Relaxed structures: Fm-3m YB12(111) on P63/mmc Ru(0001)

1 cell of YB12(111) on 4 of Ru(0001), with [01-1] along [11-20]; the film is strained by +2.0% and +2.0% in the plane and −0.2% along its normal. The learned potential PET-MAD placed the film on the substrate, for up to three pairs of terminations. DFT then relaxed up to 6 Å on each side of the interface, with the rest of the substrate held and the rest of the film rigid, and the same atoms of each slab alone.

The interface (36 B, 24 Ru and 3 Y atoms), relaxed in r2SCAN+rVV10:
63
Lattice="5.3983 0 0 -2.6992 4.6751 0 0 0 38.4" pbc="T T F"
Ru 0.001 1.557 7.347
Ru 2.7 1.557 7.347
Ru -1.349 3.895 7.347
Ru 1.35 3.895 7.347
Ru 1.35 0.779 9.399
Ru 4.049 0.779 9.399
Ru 0 3.117 9.399
Ru 2.699 3.117 9.399
Ru -0.001 1.557 11.551
Ru 2.699 1.557 11.551
Ru -1.35 3.895 11.551
Ru 1.349 3.895 11.551
Ru 1.344 0.781 13.676
Ru 4.037 0.782 13.672
Ru -0.009 3.123 13.672
Ru 2.691 3.12 13.707
Ru -0.001 1.557 15.771
Ru 2.704 1.584 15.799
Ru -1.37 3.877 15.799
Ru 1.362 3.888 15.796
Ru 1.31 0.801 17.851
Ru 4.082 0.805 17.851
Ru -0.007 3.074 17.851
Ru 2.699 3.116 18.354
B 0.941 3.133 19.847
B 1.805 4.63 19.847
B 1.84 1.586 19.856
B 3.559 1.58 19.86
B -0.939 3.14 19.86
B -1.804 4.626 19.856
B -0.006 0.518 21.299
B -0.905 2.08 21.302
B 0.899 2.082 21.299
Y 2.699 0 21.913
B 1.789 2.595 22.689
B 3.602 2.596 22.691
B 2.693 4.165 22.689
B 0.908 0.018 24.14
B 4.484 0.017 24.144
B 1.792 1.539 24.142
B 3.61 1.543 24.145
B -0.879 3.118 24.142
B 0.879 3.114 24.145
B 2.698 2.07 25.603
B -1.795 3.643 25.603
B 1.79 3.64 25.606
Y -0.002 1.559 26.299
B 2.695 1.046 26.977
B -0.908 4.156 26.979
B 0.901 4.154 26.981
B 1.79 1.578 28.435
B 3.61 1.577 28.426
B -0.912 3.095 28.428
B 0.913 3.097 28.435
B -1.824 4.668 28.436
B 1.82 4.668 28.436
B 1.815 0.507 29.894
B 3.566 0.512 29.889
B -0.004 3.665 29.888
Y 2.692 3.115 30.561
B 0.793 1.1 31.066
B 4.59 1.101 31.059
B -0.005 2.487 31.061

The strained slab of Fm-3m YB12(111) alone (36 B and 3 Y atoms), relaxed in r2SCAN+rVV10:
39
Lattice="5.3983 0 0 -2.6992 4.6751 0 0 0 25.6" pbc="T T F"
B 4.364 0.056 7.166
B 3.582 1.541 7.19
B -0.899 3.132 7.19
B 0.778 3.196 7.166
B 2.002 2.026 7.342
B -2.109 4.258 7.341
B 0.034 0.522 8.698
B 0.913 2.038 8.7
B -0.865 2.056 8.707
Y 2.677 0.009 9.342
B 1.81 2.59 10.075
B 3.621 2.582 10.079
B 2.703 4.144 10.074
B 0.916 0.01 11.523
B 4.492 0.009 11.527
B 1.8 1.531 11.525
B 3.619 1.534 11.528
B -0.87 3.11 11.525
B 0.887 3.106 11.528
B 2.706 2.062 12.987
B -1.787 3.635 12.986
B 1.798 3.632 12.989
Y 0.006 1.55 13.683
B 2.703 1.037 14.36
B -0.9 4.147 14.362
B 0.909 4.145 14.364
B 1.798 1.569 15.819
B 3.618 1.569 15.809
B -0.904 3.087 15.812
B 0.921 3.088 15.818
B -1.816 4.659 15.82
B 1.828 4.66 15.819
B 1.823 0.498 17.277
B 3.574 0.503 17.272
B 0.004 3.657 17.271
Y 2.7 3.106 17.944
B 0.801 1.091 18.449
B 4.598 1.093 18.442
B 0.004 2.479 18.444

The interface (36 B, 24 Ru and 3 Y atoms), relaxed in r2SCAN+rVV10:
63
Lattice="5.3983 0 0 -2.6992 4.6751 0 0 0 38.4" pbc="T T F"
Ru 0.001 1.557 7.264
Ru 2.7 1.557 7.264
Ru -1.349 3.895 7.264
Ru 1.35 3.895 7.264
Ru 1.35 0.779 9.316
Ru 4.049 0.779 9.316
Ru 0 3.117 9.316
Ru 2.699 3.117 9.316
Ru -0.001 1.557 11.468
Ru 2.699 1.557 11.468
Ru -1.35 3.895 11.468
Ru 1.349 3.895 11.468
Ru 1.345 0.78 13.601
Ru 4.042 0.781 13.597
Ru -0.006 3.118 13.598
Ru 2.693 3.116 13.601
Ru -0.001 1.578 15.717
Ru 2.702 1.553 15.693
Ru -1.333 3.883 15.714
Ru 1.329 3.883 15.716
Ru 1.329 0.774 17.786
Ru 4.056 0.772 17.785
Ru 0 3.113 17.845
Ru 2.692 3.133 17.786
B -0.008 1.043 19.571
B -1.81 4.156 19.572
B 1.786 4.155 19.571
Y 2.678 1.569 20.373
B -0.007 2.079 20.961
B -0.909 3.634 20.97
B 0.89 3.636 20.961
B 1.765 0.024 22.435
B 3.588 0.021 22.422
B 0.89 1.544 22.424
B 4.473 1.551 22.421
B 1.802 3.128 22.427
B 3.557 3.132 22.436
B -0.931 2.6 23.887
B 0.885 2.599 23.884
B -0.021 4.174 23.891
Y 5.378 0.003 24.57
B 2.68 0.515 25.268
B 1.772 2.084 25.265
B 3.584 2.087 25.264
B -0.9 1.562 26.724
B 0.859 1.556 26.726
B -1.811 3.139 26.728
B 1.767 3.134 26.729
B -0.927 4.658 26.729
B 0.892 4.658 26.726
B 1.795 1.05 28.157
B 3.594 1.056 28.195
B 2.688 2.611 28.199
Y -0.05 3.103 28.828
B 0.882 0.523 29.492
B 4.521 0.574 29.592
B 2.729 3.654 29.599
B 0.526 1.468 30.906
B -1.177 4.416 30.898
B 1.546 2.999 30.972
B 0.681 4.529 30.962
B 4.195 1.423 31.187
B 3.321 2.942 31.185

The strained slab of Fm-3m YB12(111) alone (36 B and 3 Y atoms), relaxed in r2SCAN+rVV10:
39
Lattice="5.3983 0 0 -2.6992 4.6751 0 0 0 25.6" pbc="T T F"
B 0.007 0.906 7.107
B -1.892 4.194 7.087
B 1.902 4.184 7.111
Y 2.695 1.556 7.572
B -0.009 2.083 8.271
B -0.886 3.608 8.269
B 0.879 3.61 8.279
B 1.804 0.012 9.718
B 3.605 0.008 9.733
B 0.922 1.54 9.712
B 4.487 1.536 9.731
B 1.824 3.099 9.728
B 3.581 3.099 9.728
B -0.914 2.584 11.191
B 0.902 2.583 11.188
B -0.008 4.16 11.194
Y 2.692 4.665 11.876
B 2.694 0.502 12.575
B 1.785 2.071 12.571
B 3.598 2.074 12.57
B -0.887 1.549 14.03
B 0.873 1.544 14.032
B -1.798 3.126 14.034
B 1.78 3.121 14.035
B -0.914 4.645 14.035
B 0.905 4.646 14.032
B 1.808 1.037 15.463
B 3.607 1.043 15.501
B 2.702 2.598 15.505
Y -0.037 3.091 16.133
B 0.895 0.51 16.798
B 4.534 0.561 16.898
B 2.742 3.642 16.904
B 0.539 1.455 18.212
B -1.163 4.403 18.204
B 1.559 2.986 18.278
B 0.695 4.516 18.268
B 4.209 1.41 18.493
B 3.334 2.929 18.491
